Relaxed surfaces of La2Pt7In12 (P-6)

Miller indices refer to the conventional cell with roughly a = 11.2 Å, c = 4.2 Å. A slab's termination, or an adsorbate's site, needn't be the most stable one. Unless it was free, the lattice is the bulk crystal's, which may come from another functional.

A (21-31) slab (48 In, 8 La and 28 Pt atoms), relaxed in RPBE with the first 42 atoms held:
84
Lattice="12.1013 0 0 -2.2252 14.0371 0 0 0 25.7335" pbc="T T F"
Pt 2.332 8.997 10.626
Pt 5.286 0.838 10.794
In 0.225 0.22 10.889
Pt 1.662 2.696 10.862
Pt 9.637 4.858 10.893
In 2.067 11.968 11.02
In 7.938 2.381 11.063
La 0.765 5.997 11.262
In 5.2 13.214 11.332
In 4.847 10.136 11.385
In 9.324 7.636 11.511
In 6.996 5.592 11.579
In 4.161 7.083 11.594
In -0.206 9.43 11.566
In 4.392 3.642 11.702
La 8.346 11.156 11.729
In 11.207 2.918 12.028
Pt 9.845 0.406 12.051
Pt -0.574 12.183 12.24
In 2.965 0.626 12.277
Pt 6.657 8.283 12.301
Pt 3.863 11.878 13.433
Pt 6.816 3.719 13.6
In 1.755 3.1 13.695
Pt 3.192 5.577 13.669
Pt -0.934 7.739 13.699
In 5.822 0.812 13.827
In 9.468 5.262 13.87
In 8.956 2.058 14.139
La 2.295 8.878 14.068
In 6.377 13.017 14.192
In -1.247 10.516 14.317
In 8.526 8.473 14.385
In 5.691 9.964 14.401
In 1.324 12.311 14.372
La 0 0 14.536
In 5.922 6.523 14.508
In 0.636 5.799 14.835
Pt 11.375 3.287 14.857
Pt 3.181 1.027 15.047
In 4.495 3.506 15.084
Pt 8.187 11.164 15.107
In 8.655 11.29 7.914
In 4.001 10.284 8.162
In 4.044 13.687 8.214
Pt -2.077 13.891 8.248
In 0.641 9.106 8.33
Pt 1.842 11.922 8.336
Pt 7.958 2.003 8.383
Pt 0.774 6.27 8.4
In 3.414 7.293 8.4
In 5.279 2.712 8.524
In 7.741 4.768 8.459
In 2.895 0.622 8.58
In 10.165 6.656 8.557
La 10.997 3.11 8.734
In 2.581 4.227 8.776
In 7.369 13.952 8.927
La 6.82 8.287 9.178
In -0.708 11.747 9.315
Pt 9.986 9.322 9.376
Pt 6.295 11.421 9.368
Pt 5.122 5.395 9.488
Pt 7.635 0.758 16.222
Pt 8.359 6.409 16.224
Pt 4.35 8.694 16.403
In 7.405 3.691 16.545
Pt 0.533 10.602 16.473
La 3.806 11.815 16.568
In 3.335 6.106 16.692
In -1.204 8.073 16.666
In 10.141 1.899 17.138
La 1.55 2.91 17.09
In 10.432 4.884 17.308
In 0.431 13.328 17.289
In 5.137 1.226 17.435
In 6.99 9.448 17.368
In 9.998 11.172 17.353
In 7.139 12.859 17.385
Pt 9.836 13.991 17.403
Pt 0.72 6.203 17.504
Pt 4.769 3.958 17.694
In 1.938 8.712 17.818
In 6.238 6.374 18.071

A (21-31) slab (48 In, 8 La and 28 Pt atoms), relaxed in RPBE with the first 42 atoms held:
84
Lattice="12.1013 0 0 -2.2252 14.0371 0 0 0 25.7335" pbc="T T F"
In 8.655 11.29 6.664
In 4.001 10.284 6.912
In 4.044 13.687 6.964
Pt -2.077 13.891 6.998
Pt 7.958 2.003 7.133
In 0.641 9.106 7.08
Pt 1.842 11.922 7.086
In 7.741 4.768 7.209
Pt 0.774 6.27 7.15
In 3.414 7.293 7.15
In 2.895 0.622 7.33
In 5.279 2.712 7.274
In 10.165 6.656 7.307
La 10.997 3.11 7.484
In 2.581 4.227 7.526
In 7.369 13.952 7.677
La 6.82 8.287 7.928
Pt 9.986 9.322 8.126
Pt 6.295 11.421 8.118
In -0.708 11.747 8.065
Pt 5.122 5.395 8.238
Pt 2.332 8.997 9.376
Pt 5.286 0.838 9.544
In 0.225 0.22 9.639
Pt 1.662 2.696 9.612
Pt 9.637 4.858 9.643
In 7.938 2.381 9.813
In 2.067 11.968 9.77
La 0.765 5.997 10.012
In 4.847 10.136 10.135
In 5.2 13.214 10.082
In 6.996 5.592 10.329
In 4.161 7.083 10.344
In 9.324 7.636 10.261
In -0.206 9.43 10.316
In 4.392 3.642 10.452
La 8.346 11.156 10.479
Pt 9.845 0.406 10.801
In 11.207 2.918 10.778
In 2.965 0.626 11.027
Pt -0.574 12.183 10.99
Pt 6.657 8.283 11.051
Pt 6.733 3.499 12.148
Pt 3.795 11.899 12.155
In 1.793 3.206 12.366
Pt -0.973 7.701 12.396
In 9.517 5.235 12.638
Pt 3.218 5.737 12.568
In 5.793 0.75 12.689
La 2.334 8.925 12.776
In 9.006 2.09 12.927
In 6.371 13.079 13
In 5.722 10.025 13.089
In -1.268 10.485 13.053
In 1.241 12.369 13.156
La 0.014 0.001 13.339
In 8.483 8.443 13.273
In 5.856 6.639 13.378
Pt 11.437 3.305 13.592
In 0.624 5.838 13.58
Pt 8.208 11.183 13.688
Pt 3.107 1.087 13.815
In 4.502 3.554 13.755
Pt 7.642 0.81 15.003
Pt 8.336 6.305 14.982
Pt 4.326 8.762 15.103
In 7.361 3.673 15.226
Pt 0.461 10.643 15.234
La 3.781 11.833 15.292
In -1.23 8.076 15.417
In 3.334 6.158 15.536
La 1.579 2.968 15.811
In 10.175 1.911 15.917
In 10.445 4.871 16.079
In 9.885 11.129 16.075
In 0.382 13.353 16.077
In 5.108 1.237 16.164
In 6.878 9.578 16.21
In 7.087 12.872 16.181
Pt 9.78 13.931 16.19
Pt 0.701 6.248 16.255
Pt 4.746 3.963 16.396
In 1.907 8.768 16.531
In 6.278 6.363 16.88

A (21-31) slab with C added as an adsorbate (1 C, 48 In, 8 La and 28 Pt atoms), relaxed in RPBE with the first 42 atoms held:
85
Lattice="12.1013 0 0 -2.2252 14.0371 0 0 0 25.7335" pbc="T T F"
In 6.238 6.374 6.412
In 1.938 8.712 6.666
Pt 4.769 3.958 6.79
In 5.137 1.226 7.048
Pt 0.72 6.203 6.979
In 6.99 9.448 7.115
In 9.998 11.172 7.131
In 7.139 12.859 7.099
Pt 9.836 13.991 7.08
In 10.432 4.884 7.176
In 0.431 13.328 7.195
In 10.141 1.899 7.346
La 1.55 2.91 7.393
In 3.335 6.106 7.791
In -1.204 8.073 7.818
In 7.405 3.691 7.939
La 3.806 11.815 7.915
Pt 0.533 10.602 8.01
Pt 4.35 8.694 8.08
Pt 7.635 0.758 8.262
Pt 8.359 6.409 8.259
Pt 3.181 1.027 9.437
In 4.495 3.506 9.4
Pt 8.187 11.164 9.376
Pt 11.375 3.287 9.626
In 0.636 5.799 9.649
La 0 0 9.948
In 5.922 6.523 9.975
In 8.526 8.473 10.098
In 5.691 9.964 10.083
In 1.324 12.311 10.111
In -1.247 10.516 10.166
In 8.956 2.058 10.345
In 6.377 13.017 10.292
La 2.295 8.878 10.415
In 9.468 5.262 10.614
In 5.822 0.812 10.657
In 1.755 3.1 10.788
Pt 3.192 5.577 10.815
Pt -0.934 7.739 10.784
Pt 6.816 3.719 10.883
Pt 3.863 11.878 11.051
Pt 6.667 8.256 12.19
In 2.985 0.656 12.302
Pt -0.502 12.186 12.299
Pt 9.838 0.41 12.398
In 11.187 2.905 12.42
La 8.308 11.068 12.744
In 4.278 3.608 12.899
In 4.157 7.016 12.942
In -0.279 9.505 12.914
In 6.965 5.534 12.997
In 9.348 7.603 13.025
In 4.839 10.13 13.157
In 5.308 13.208 13.243
In 7.946 2.424 13.349
La 0.695 6.064 13.266
In 0.17 0.073 13.441
Pt 5.441 0.948 13.444
In 2.142 11.958 13.404
Pt 9.659 4.858 13.536
Pt 2.341 9.031 13.499
Pt 1.552 2.718 13.637
Pt 5.025 5.276 15.065
Pt 10.061 9.342 15.095
Pt 6.308 11.449 15.189
La 6.767 8.184 15.29
In -0.783 11.879 15.393
C 1.063 2.312 15.568
In 7.675 13.937 15.763
In 5.356 2.583 15.872
La 10.968 3.405 15.906
Pt 0.576 0.459 16.049
Pt 8.053 1.908 16.01
In 2.494 4.183 16.021
In 10.093 6.738 16.009
In 0.769 9.166 15.991
In 7.676 4.705 16.062
Pt 0.714 6.337 16.097
In 3.374 7.266 16.077
Pt 1.905 11.798 16.113
In 4.25 13.552 16.233
In 3.348 0.416 16.281
In 4.082 10.204 16.417
In 8.572 11.022 16.634

A (21-31) slab with C added as an adsorbate (1 C, 48 In, 8 La and 28 Pt atoms), relaxed in RPBE with the first 42 atoms held:
85
Lattice="12.1013 0 0 -2.2252 14.0371 0 0 0 25.7335" pbc="T T F"
In 6.238 6.374 6.412
In 1.938 8.712 6.666
Pt 4.769 3.958 6.79
In 5.137 1.226 7.048
Pt 0.72 6.203 6.979
In 6.99 9.448 7.115
In 9.998 11.172 7.131
In 7.139 12.859 7.099
Pt 9.836 13.991 7.08
In 10.432 4.884 7.176
In 0.431 13.328 7.195
In 10.141 1.899 7.346
La 1.55 2.91 7.393
In 3.335 6.106 7.791
In -1.204 8.073 7.818
In 7.405 3.691 7.939
La 3.806 11.815 7.915
Pt 0.533 10.602 8.01
Pt 4.35 8.694 8.08
Pt 7.635 0.758 8.262
Pt 8.359 6.409 8.259
Pt 3.181 1.027 9.437
In 4.495 3.506 9.4
Pt 8.187 11.164 9.376
Pt 11.375 3.287 9.626
In 0.636 5.799 9.649
La 0 0 9.948
In 5.922 6.523 9.975
In 8.526 8.473 10.098
In 5.691 9.964 10.083
In 1.324 12.311 10.111
In -1.247 10.516 10.166
In 8.956 2.058 10.345
In 6.377 13.017 10.292
La 2.295 8.878 10.415
In 9.468 5.262 10.614
In 5.822 0.812 10.657
In 1.755 3.1 10.788
Pt 3.192 5.577 10.815
Pt -0.934 7.739 10.784
Pt 6.816 3.719 10.883
Pt 3.863 11.878 11.051
Pt 6.652 8.223 12.15
In 2.983 0.644 12.315
Pt -0.551 12.218 12.303
Pt 9.819 0.394 12.447
In 11.169 2.906 12.373
La 8.377 11.145 12.698
In 4.345 3.642 12.835
In 4.149 7.026 12.938
In -0.313 9.484 12.929
In 6.991 5.529 12.995
In 9.333 7.6 13.031
In 4.863 10.103 13.144
La 0.687 6.029 13.267
In 5.235 13.166 13.269
In 7.934 2.419 13.359
In 2.131 11.92 13.358
In 0.207 0.236 13.542
Pt 5.413 0.999 13.465
Pt 1.589 2.766 13.548
Pt 2.329 9.038 13.539
Pt 9.691 4.841 13.593
Pt 5.04 5.328 15.052
Pt 9.804 9.48 15.138
Pt 6.479 11.373 15.155
In -0.783 11.846 15.184
La 6.73 8.074 15.388
In 7.407 13.958 15.506
C 8.037 10.245 15.551
La 11.052 3.08 15.718
In 2.502 4.189 15.733
In 5.26 2.636 15.898
Pt 7.946 1.98 16.046
In 10.124 6.712 15.952
In 0.634 9.135 15.955
In 7.73 4.719 16.085
Pt 0.728 6.288 16.11
In 3.332 7.296 16.104
Pt 1.812 11.901 16.06
Pt 0.225 0.183 16.218
In 2.991 0.54 16.166
In 4.071 13.643 16.238
In 4.009 10.311 16.26
In 8.922 11.804 17.376

A (21-31) slab (48 In, 8 La and 28 Pt atoms), relaxed in RPBE with the first 42 atoms held:
84
Lattice="12.1013 0 0 -2.2252 14.0371 0 0 0 25.7335" pbc="T T F"
In 6.238 6.374 6.412
In 1.938 8.712 6.666
Pt 4.769 3.958 6.79
In 5.137 1.226 7.048
Pt 0.72 6.203 6.979
In 6.99 9.448 7.115
In 9.998 11.172 7.131
In 7.139 12.859 7.099
Pt 9.836 13.991 7.08
In 10.432 4.884 7.176
In 0.431 13.328 7.195
In 10.141 1.899 7.346
La 1.55 2.91 7.393
In 3.335 6.106 7.791
In -1.204 8.073 7.818
In 7.405 3.691 7.939
La 3.806 11.815 7.915
Pt 0.533 10.602 8.01
Pt 4.35 8.694 8.08
Pt 7.635 0.758 8.262
Pt 8.359 6.409 8.259
Pt 3.181 1.027 9.437
In 4.495 3.506 9.4
Pt 8.187 11.164 9.376
Pt 11.375 3.287 9.626
In 0.636 5.799 9.649
La 0 0 9.948
In 5.922 6.523 9.975
In 8.526 8.473 10.098
In 5.691 9.964 10.083
In 1.324 12.311 10.111
In -1.247 10.516 10.166
In 8.956 2.058 10.345
In 6.377 13.017 10.292
La 2.295 8.878 10.415
In 9.468 5.262 10.614
In 5.822 0.812 10.657
In 1.755 3.1 10.788
Pt 3.192 5.577 10.815
Pt -0.934 7.739 10.784
Pt 6.816 3.719 10.883
Pt 3.863 11.878 11.051
Pt 6.682 8.259 12.185
In 2.983 0.635 12.313
Pt -0.579 12.223 12.305
In 11.197 2.893 12.376
Pt 9.818 0.386 12.459
La 8.328 11.129 12.72
In 4.351 3.675 12.843
In 4.179 7.023 12.933
In -0.298 9.485 12.898
In 7.019 5.551 13.001
In 9.361 7.597 13.022
In 4.813 10.1 13.122
In 5.197 13.22 13.234
La 0.695 6.044 13.262
In 7.95 2.441 13.357
In 2.114 11.893 13.35
Pt 5.41 1.071 13.462
Pt 2.312 8.982 13.502
In 0.19 0.222 13.582
Pt 1.61 2.727 13.587
Pt 9.71 4.833 13.583
Pt 5.109 5.385 15.067
Pt 10.007 9.32 15.126
Pt 6.295 11.386 15.115
In -0.711 11.77 15.181
La 6.857 8.296 15.307
In 7.337 13.928 15.6
La 11.001 3.076 15.705
In 2.532 4.242 15.713
In 5.25 2.701 15.934
Pt 7.948 2.008 16.046
In 10.174 6.653 15.976
In 0.764 9.158 15.996
In 2.855 0.621 16.052
In 7.743 4.759 16.079
Pt 0.793 6.348 16.1
In 3.433 7.324 16.101
Pt 1.862 11.942 16.06
In 3.973 13.758 16.211
Pt -2.103 13.901 16.235
In 4.016 10.313 16.377
In 8.657 11.278 16.565

A (21-31) slab with CH3 added as an adsorbate (1 C, 3 H, 48 In, 8 La and 28 Pt atoms), relaxed in RPBE with the first 42 atoms held:
88
Lattice="12.1013 0 0 -2.2252 14.0371 0 0 0 25.7335" pbc="T T F"
In 8.655 11.29 6.664
In 4.001 10.284 6.912
In 4.044 13.687 6.964
Pt -2.077 13.891 6.998
Pt 7.958 2.003 7.133
In 0.641 9.106 7.08
Pt 1.842 11.922 7.086
In 7.741 4.768 7.209
Pt 0.774 6.27 7.15
In 3.414 7.293 7.15
In 2.895 0.622 7.33
In 5.279 2.712 7.274
In 10.165 6.656 7.307
La 10.997 3.11 7.484
In 2.581 4.227 7.526
In 7.369 13.952 7.677
La 6.82 8.287 7.928
Pt 9.986 9.322 8.126
Pt 6.295 11.421 8.118
In -0.708 11.747 8.065
Pt 5.122 5.395 8.238
Pt 2.332 8.997 9.376
Pt 5.286 0.838 9.544
In 0.225 0.22 9.639
Pt 1.662 2.696 9.612
Pt 9.637 4.858 9.643
In 7.938 2.381 9.813
In 2.067 11.968 9.77
La 0.765 5.997 10.012
In 4.847 10.136 10.135
In 5.2 13.214 10.082
In 6.996 5.592 10.329
In 4.161 7.083 10.344
In 9.324 7.636 10.261
In -0.206 9.43 10.316
In 4.392 3.642 10.452
La 8.346 11.156 10.479
Pt 9.845 0.406 10.801
In 11.207 2.918 10.778
In 2.965 0.626 11.027
Pt -0.574 12.183 10.99
Pt 6.657 8.283 11.051
Pt 6.728 3.513 12.129
Pt 3.798 11.877 12.157
In 1.802 3.165 12.408
Pt -0.957 7.686 12.387
Pt 3.24 5.662 12.533
In 5.805 0.748 12.659
In 9.485 5.229 12.652
La 2.322 8.908 12.77
In 8.975 2.096 12.941
In -1.262 10.479 13.047
In 6.361 13.068 12.988
In 5.728 10.001 13.086
In 1.248 12.354 13.152
In 8.499 8.433 13.258
La -2.216 14.032 13.339
In 5.87 6.601 13.357
In 0.634 5.802 13.548
Pt 11.41 3.3 13.581
Pt 8.212 11.178 13.672
Pt 3.146 1.061 13.837
In 4.531 3.536 13.821
Pt 7.693 0.788 15.023
Pt 8.309 6.312 14.996
Pt 4.365 8.706 15.098
Pt 0.506 10.575 15.207
In 7.252 3.655 15.257
La 3.767 11.725 15.289
In -1.209 8.056 15.402
In 3.364 6.099 15.492
In 10.189 1.887 15.9
La 1.599 2.967 15.917
In 5.141 1.089 16.097
In 10.418 4.862 16.053
In 9.919 11.082 16.076
In 7.114 12.798 16.13
In 0.377 13.277 16.07
Pt 0.71 6.205 16.217
In 6.957 9.438 16.174
Pt 9.784 13.893 16.189
In 1.941 8.701 16.528
Pt 4.557 3.745 16.568
In 6.233 6.223 16.915
C 3.248 3.427 18.253
H 2.402 4.142 18.311
H 2.866 2.395 18.392
H 3.865 3.632 19.14

A (21-31) slab with CH3 added as an adsorbate (1 C, 3 H, 48 In, 8 La and 28 Pt atoms), relaxed in RPBE with the first 42 atoms held:
88
Lattice="12.1013 0 0 -2.2252 14.0371 0 0 0 25.7335" pbc="T T F"
In 6.238 6.374 6.412
In 1.938 8.712 6.666
Pt 4.769 3.958 6.79
In 5.137 1.226 7.048
Pt 0.72 6.203 6.979
In 6.99 9.448 7.115
In 9.998 11.172 7.131
In 7.139 12.859 7.099
Pt 9.836 13.991 7.08
In 10.432 4.884 7.176
In 0.431 13.328 7.195
In 10.141 1.899 7.346
La 1.55 2.91 7.393
In 3.335 6.106 7.791
In -1.204 8.073 7.818
In 7.405 3.691 7.939
La 3.806 11.815 7.915
Pt 0.533 10.602 8.01
Pt 4.35 8.694 8.08
Pt 7.635 0.758 8.262
Pt 8.359 6.409 8.259
Pt 3.181 1.027 9.437
In 4.495 3.506 9.4
Pt 8.187 11.164 9.376
Pt 11.375 3.287 9.626
In 0.636 5.799 9.649
La 0 0 9.948
In 5.922 6.523 9.975
In 8.526 8.473 10.098
In 5.691 9.964 10.083
In 1.324 12.311 10.111
In -1.247 10.516 10.166
In 8.956 2.058 10.345
In 6.377 13.017 10.292
La 2.295 8.878 10.415
In 9.468 5.262 10.614
In 5.822 0.812 10.657
In 1.755 3.1 10.788
Pt 3.192 5.577 10.815
Pt -0.934 7.739 10.784
Pt 6.816 3.719 10.883
Pt 3.863 11.878 11.051
Pt 6.677 8.271 12.179
In 2.987 0.617 12.272
Pt -0.572 12.212 12.264
Pt 9.838 0.379 12.447
In 11.226 2.881 12.416
La 8.337 11.15 12.748
In 4.361 3.689 12.835
In 4.171 7.033 12.923
In -0.303 9.521 12.914
In 7.021 5.562 12.981
In 9.351 7.641 13.03
In 4.803 10.119 13.115
La 0.67 6.062 13.234
In 5.198 13.238 13.24
In 7.958 2.447 13.319
In 2.077 11.878 13.351
Pt 5.393 1.087 13.47
Pt 9.705 4.873 13.512
Pt 2.303 8.984 13.514
In 0.212 0.19 13.59
Pt 1.673 2.698 13.598
Pt 5.143 5.414 15.069
Pt 10.053 9.339 15.145
Pt 6.287 11.377 15.131
La 6.775 8.242 15.28
In -0.884 11.94 15.295
In 7.479 13.843 15.564
In 2.56 4.306 15.667
In 3.019 0.688 15.789
La 11.025 3.013 15.823
In 10.178 6.646 15.94
Pt 8.018 1.929 15.976
In 5.331 2.739 15.95
In 7.801 4.714 16.036
In 0.736 9.26 15.996
Pt 1.787 12 16.044
Pt 0.797 6.409 16.058
In 3.421 7.358 16.076
Pt 0.254 0.36 16.327
In 3.957 10.349 16.339
In 4.025 13.729 16.256
In 8.523 10.994 16.697
C -0.084 1.575 18.079
H 0.479 2.531 18.114
H 10.951 1.778 18.307
H 0.29 0.986 18.928

A (21-31) slab with CH3 added as an adsorbate (1 C, 3 H, 48 In, 8 La and 28 Pt atoms), relaxed in RPBE with the first 42 atoms held:
88
Lattice="12.1013 0 0 -2.2252 14.0371 0 0 0 25.7335" pbc="T T F"
In 6.238 6.374 6.412
In 1.938 8.712 6.666
Pt 4.769 3.958 6.79
In 5.137 1.226 7.048
Pt 0.72 6.203 6.979
In 6.99 9.448 7.115
In 9.998 11.172 7.131
In 7.139 12.859 7.099
Pt 9.836 13.991 7.08
In 10.432 4.884 7.176
In 0.431 13.328 7.195
In 10.141 1.899 7.346
La 1.55 2.91 7.393
In 3.335 6.106 7.791
In -1.204 8.073 7.818
In 7.405 3.691 7.939
La 3.806 11.815 7.915
Pt 0.533 10.602 8.01
Pt 4.35 8.694 8.08
Pt 7.635 0.758 8.262
Pt 8.359 6.409 8.259
Pt 3.181 1.027 9.437
In 4.495 3.506 9.4
Pt 8.187 11.164 9.376
Pt 11.375 3.287 9.626
In 0.636 5.799 9.649
La 0 0 9.948
In 5.922 6.523 9.975
In 8.526 8.473 10.098
In 5.691 9.964 10.083
In 1.324 12.311 10.111
In -1.247 10.516 10.166
In 8.956 2.058 10.345
In 6.377 13.017 10.292
La 2.295 8.878 10.415
In 9.468 5.262 10.614
In 5.822 0.812 10.657
In 1.755 3.1 10.788
Pt 3.192 5.577 10.815
Pt -0.934 7.739 10.784
Pt 6.816 3.719 10.883
Pt 3.863 11.878 11.051
Pt 6.669 8.258 12.163
Pt -0.583 12.238 12.303
Pt 9.83 0.379 12.434
In 3.043 0.614 12.385
In 11.22 2.892 12.391
La 8.316 11.195 12.719
In 4.288 3.762 12.838
In 4.193 7.034 12.912
In -0.277 9.466 12.888
In 7.045 5.542 13.009
In 9.345 7.627 12.997
In 4.805 10.112 13.085
La 0.718 6.033 13.236
In 5.124 13.266 13.268
Pt 5.52 1.303 13.398
In 8.094 2.483 13.42
In 2.058 11.673 13.367
Pt 9.768 4.899 13.548
In 0.181 0.24 13.642
Pt 1.64 2.726 13.602
Pt 2.322 8.909 13.683
Pt 5.134 5.403 15.065
Pt 9.976 9.386 15.068
Pt 6.291 11.431 15.059
In -0.739 11.847 15.162
La 6.828 8.311 15.272
In 2.577 13.89 15.636
In 7.184 14.004 15.637
La 11.171 3.215 15.769
In 2.649 4.252 15.752
In 5.606 2.771 15.932
In 10.161 6.736 15.942
In 0.575 8.949 15.999
Pt 8.453 2.43 16.145
Pt 0.73 6.184 16.113
In 3.375 7.312 16.066
In 7.744 5.048 16.199
In 4.11 10.309 16.346
Pt 1.694 11.452 16.325
Pt 9.812 13.785 16.31
In 2.12 1.314 16.48
In 8.597 11.252 16.566
C 1.324 11.494 18.416
H 0.27 11.755 18.575
H 1.536 10.535 18.906
H 1.961 12.27 18.861

A (21-31) slab (48 In, 8 La and 28 Pt atoms), relaxed in RPBE with the first 42 atoms held:
84
Lattice="12.1013 0 0 -2.2252 14.0371 0 0 0 25.7335" pbc="T T F"
In 6.238 6.374 6.412
In 1.938 8.712 6.666
Pt 4.769 3.958 6.79
In 5.137 1.226 7.048
Pt 0.72 6.203 6.979
In 6.99 9.448 7.115
In 9.998 11.172 7.131
In 7.139 12.859 7.099
Pt 9.836 13.991 7.08
In 10.432 4.884 7.176
In 0.431 13.328 7.195
In 10.141 1.899 7.346
La 1.55 2.91 7.393
In 3.335 6.106 7.791
In -1.204 8.073 7.818
In 7.405 3.691 7.939
La 3.806 11.815 7.915
Pt 0.533 10.602 8.01
Pt 4.35 8.694 8.08
Pt 7.635 0.758 8.262
Pt 8.359 6.409 8.259
Pt 3.181 1.027 9.437
In 4.495 3.506 9.4
Pt 8.187 11.164 9.376
Pt 11.375 3.287 9.626
In 0.636 5.799 9.649
La 0 0 9.948
In 5.922 6.523 9.975
In 8.526 8.473 10.098
In 5.691 9.964 10.083
In 1.324 12.311 10.111
In -1.247 10.516 10.166
In 8.956 2.058 10.345
In 6.377 13.017 10.292
La 2.295 8.878 10.415
In 9.468 5.262 10.614
In 5.822 0.812 10.657
In 1.755 3.1 10.788
Pt 3.192 5.577 10.815
Pt -0.934 7.739 10.784
Pt 6.816 3.719 10.883
Pt 3.863 11.878 11.051
Pt 6.675 8.252 12.18
In 2.987 0.635 12.305
Pt -0.569 12.215 12.309
Pt 9.825 0.39 12.434
In 11.194 2.905 12.38
La 8.329 11.13 12.733
In 4.367 3.657 12.842
In 4.17 7.02 12.941
In -0.294 9.497 12.905
In 7.018 5.541 12.99
In 9.356 7.609 13.026
In 4.823 10.11 13.117
La 0.693 6.042 13.265
In 5.237 13.219 13.259
In 7.957 2.424 13.352
In 2.112 11.909 13.36
In 0.196 0.217 13.522
Pt 5.41 1.03 13.463
Pt 2.32 9.002 13.5
Pt 1.623 2.751 13.562
Pt 9.698 4.847 13.572
Pt 5.127 5.366 15.072
Pt 10.049 9.29 15.144
Pt 6.302 11.37 15.137
La 6.796 8.218 15.286
In -0.798 11.834 15.265
La 11.06 3.012 15.724
In 2.548 4.232 15.709
In 7.441 13.847 15.719
In 5.291 2.676 15.923
In 2.999 0.604 16.039
Pt 7.969 1.921 16.02
In 10.181 6.615 15.969
In 0.763 9.162 15.985
In 7.774 4.69 16.063
Pt 0.802 6.339 16.101
In 3.43 7.295 16.12
Pt 1.829 11.924 16.064
Pt 0.24 0.248 16.176
In 3.992 10.281 16.333
In 4.02 13.689 16.255
In 8.575 11.037 16.655
